Relaxed structures: R-3 NaBiO3(0001) on Pmc21 AlInN2(010) [wurtzite (10-10)]

2 cells of NaBiO3(0001) on 3 of AlInN2(010), with [1-210] along [001]; the film is strained by +2.1% and −3.8% in the plane and +0.8% along its normal. The learned potential PET-MAD placed the film on the substrate, for up to three pairs of terminations. DFT then relaxed up to 6 Å on each side of the interface, with the rest of the substrate held and the rest of the film rigid, and the same atoms of each slab alone.

The interface (24 Al, 16 Bi, 24 In, 48 N, 16 Na and 48 O atoms), relaxed in r2SCAN+rVV10:
176
Lattice="0 5.3682 0 -9.8641 0 0 0 0 56" pbc="T T F"
N -6.577 3.134 6.903
N -3.288 3.134 6.903
N 0 3.134 6.903
In -6.578 5.17 7.062
In -3.29 5.17 7.062
In -0.002 5.17 7.062
Al -8.22 2.661 7.686
Al -4.932 2.661 7.686
Al -1.644 2.661 7.686
N -8.222 0.783 7.925
N -4.934 0.783 7.925
N -1.646 0.783 7.925
N -8.221 3.475 9.451
N -4.933 3.475 9.451
N -1.645 3.475 9.451
Al -8.22 5.346 9.666
Al -4.932 5.346 9.666
Al -1.644 5.346 9.666
N -6.577 0.509 10.482
N -3.289 0.509 10.482
N -0.001 0.509 10.482
In -6.577 2.694 10.546
In -3.289 2.694 10.546
In -0.001 2.694 10.546
In -6.576 5.364 12.576
In -3.288 5.364 12.576
In 0 5.364 12.576
N -6.576 3.183 12.656
N -3.288 3.183 12.656
N 0 3.183 12.656
Al -8.22 2.673 13.519
Al -4.932 2.673 13.519
Al -1.644 2.673 13.519
N -8.22 0.796 13.672
N -4.932 0.796 13.672
N -1.644 0.796 13.672
N -8.22 3.481 15.216
N -4.932 3.481 15.216
N -1.644 3.481 15.216
Al -8.22 5.357 15.368
Al -4.932 5.357 15.368
Al -1.644 5.357 15.368
N -6.576 0.499 16.232
N -3.288 0.499 16.232
N 0 0.499 16.232
In -6.576 2.68 16.311
In -3.288 2.68 16.311
In 0 2.68 16.311
In -6.576 5.364 18.338
In -3.288 5.364 18.338
In 0 5.364 18.338
N -6.576 3.183 18.418
N -3.288 3.183 18.418
N 0 3.183 18.418
Al -8.22 2.673 19.282
Al -4.932 2.673 19.282
Al -1.644 2.673 19.282
N -8.22 0.796 19.434
N -4.932 0.796 19.434
N -1.644 0.796 19.434
N -8.22 3.481 20.978
N -4.932 3.481 20.978
N -1.644 3.481 20.978
Al -8.22 5.357 21.13
Al -4.932 5.357 21.13
Al -1.644 5.357 21.13
N -6.576 0.499 21.994
N -3.288 0.499 21.994
N 0 0.499 21.994
In -6.576 2.68 22.073
In -3.288 2.68 22.073
In 0 2.68 22.073
In -9.849 5.362 24.097
In -6.575 5.362 24.092
In -3.279 5.358 24.088
N -9.844 3.188 24.189
N -6.578 3.19 24.189
N -3.283 3.185 24.177
Al -4.931 2.673 25.046
Al -1.633 2.674 25.04
N -4.931 0.793 25.137
N -1.631 0.795 25.141
Al -8.207 2.68 25.08
N -8.205 0.795 25.189
N -1.649 3.485 26.743
N -8.202 3.488 26.811
N -4.92 3.482 26.755
Al -8.228 5.365 26.94
Al -4.892 5.364 26.871
Al -1.673 5.366 26.882
N -6.552 0.594 27.541
N -0.02 0.596 27.531
N -3.285 0.511 27.606
In -3.281 2.586 27.779
In -0.02 2.678 27.821
In -6.531 2.681 27.874
Na -3.447 5.166 29.782
O -8.368 0.367 29.888
O -5.349 0.887 29.894
O -3.263 2.97 29.928
O -6.407 3.349 29.906
O -0.239 3.308 29.909
O -1.451 0.629 30.055
Na -8.248 2.387 30.825
Bi -6.677 5.125 30.959
Bi -1.696 2.353 31.167
Bi -9.86 5.069 31.212
Bi -4.968 2.365 31.533
O -8.221 4.212 32.194
O -6.784 1.367 32.325
O -0.09 1.497 32.296
O -1.456 4.075 32.339
O -5.213 4.403 32.286
O -3.059 1.71 32.557
Na -3.285 5.037 33.525
Na -8.308 2.401 33.644
Na -6.567 5.142 34.243
Na -1.629 2.418 34.366
O -1.75 0.362 35.368
O -4.649 0.633 35.364
O -8.389 0.766 35.387
O -6.682 3.047 35.368
O -9.581 3.317 35.364
O -3.457 3.45 35.387
Bi -4.97 2.4 36.392
Bi -0.038 5.084 36.392
Bi -8.192 2.392 36.747
Bi -3.26 5.077 36.747
O -9.707 1.342 37.75
O -3.582 1.475 37.775
O -6.481 1.744 37.769
O -4.775 4.026 37.75
O -8.514 4.159 37.775
O -1.549 4.428 37.769
Na -1.664 2.37 38.779
Na -6.596 5.054 38.779
Na -4.923 2.422 39.61
Na -9.855 5.106 39.61
O -5.038 0.362 40.619
O -7.937 0.633 40.615
O -1.813 0.766 40.638
O -0.106 3.047 40.619
O -3.004 3.317 40.615
O -6.745 3.45 40.638
Bi -8.258 2.4 41.643
Bi -3.326 5.084 41.643
Bi -1.616 2.392 41.998
Bi -6.548 5.077 41.998
O -3.131 1.342 43.001
O -6.87 1.475 43.026
O -9.769 1.744 43.02
O -8.063 4.026 43.001
O -1.938 4.159 43.026
O -4.837 4.428 43.02
Na -4.952 2.37 44.03
Na -0.02 5.054 44.03
Na -8.185 2.423 44.875
Na -3.253 5.107 44.875
O -8.245 0.372 45.921
O -1.357 0.641 45.914
O -5.097 0.732 45.915
O -3.313 3.057 45.921
O -6.289 3.326 45.914
O -0.165 3.416 45.915
Bi -1.643 2.384 47.026
Bi -6.575 5.069 47.026
Bi -4.866 2.381 47.199
Bi -9.798 5.065 47.199
O -6.336 1.366 48.291
O -0.219 1.429 48.297
O -3.217 1.726 48.305
O -5.151 4.113 48.297
O -1.404 4.05 48.291
O -8.149 4.41 48.305
Na -8.188 2.323 49.073
Na -3.256 5.007 49.073

The strained slab of R-3 NaBiO3(0001) alone (16 Bi, 16 Na and 48 O atoms), relaxed in r2SCAN+rVV10:
80
Lattice="0 5.3682 0 -9.8641 0 0 0 0 33.6" pbc="T T F"
Na -8.233 2.518 6.927
Na -3.301 5.203 6.926
O -8.27 0.429 7.686
O -1.402 0.727 7.695
O -5.155 0.794 7.697
O -3.337 3.114 7.685
O -6.334 3.411 7.695
O -0.223 3.477 7.698
Bi -1.688 2.458 8.791
Bi -6.619 5.143 8.791
Bi -4.91 2.455 8.963
Bi -9.842 5.139 8.963
O -6.386 1.426 10.076
O -0.259 1.511 10.075
O -3.246 1.782 10.068
O -1.454 4.11 10.076
O -5.191 4.194 10.074
O -8.178 4.467 10.068
Na -8.232 2.416 11.113
Na -3.3 5.101 11.113
Na -1.579 2.477 11.971
Na -6.511 5.16 11.971
O -1.695 0.406 12.97
O -4.593 0.677 12.966
O -8.334 0.81 12.99
O -6.627 3.09 12.97
O -9.525 3.361 12.966
O -3.402 3.494 12.99
Bi -4.915 2.443 13.994
Bi -9.847 5.127 13.994
Bi -8.137 2.436 14.349
Bi -3.205 5.12 14.349
O -9.652 1.385 15.352
O -3.527 1.518 15.377
O -6.426 1.787 15.372
O -4.72 4.07 15.352
O -8.459 4.203 15.377
O -1.494 4.471 15.372
Na -1.609 2.414 16.382
Na -6.541 5.098 16.382
Na -4.868 2.466 17.213
Na -9.8 5.15 17.213
O -4.983 0.406 18.222
O -7.881 0.677 18.217
O -1.758 0.81 18.241
O -0.051 3.09 18.222
O -2.949 3.361 18.217
O -6.69 3.494 18.241
Bi -8.203 2.443 19.245
Bi -3.271 5.127 19.245
Bi -1.561 2.436 19.6
Bi -6.493 5.12 19.6
O -3.076 1.385 20.604
O -6.815 1.518 20.628
O -9.714 1.787 20.623
O -8.008 4.07 20.604
O -1.883 4.203 20.628
O -4.782 4.471 20.623
Na -4.897 2.414 21.633
Na -9.829 5.098 21.633
Na -8.13 2.467 22.477
Na -3.198 5.151 22.477
O -8.19 0.416 23.523
O -1.302 0.685 23.517
O -5.042 0.776 23.517
O -3.258 3.1 23.523
O -6.234 3.369 23.517
O -0.11 3.46 23.517
Bi -1.588 2.428 24.629
Bi -6.52 5.112 24.629
Bi -4.811 2.425 24.802
Bi -9.743 5.109 24.802
O -6.281 1.41 25.894
O -0.164 1.473 25.899
O -3.162 1.769 25.907
O -1.349 4.094 25.894
O -5.096 4.157 25.899
O -8.094 4.453 25.907
Na -8.133 2.366 26.675
Na -3.201 5.051 26.675
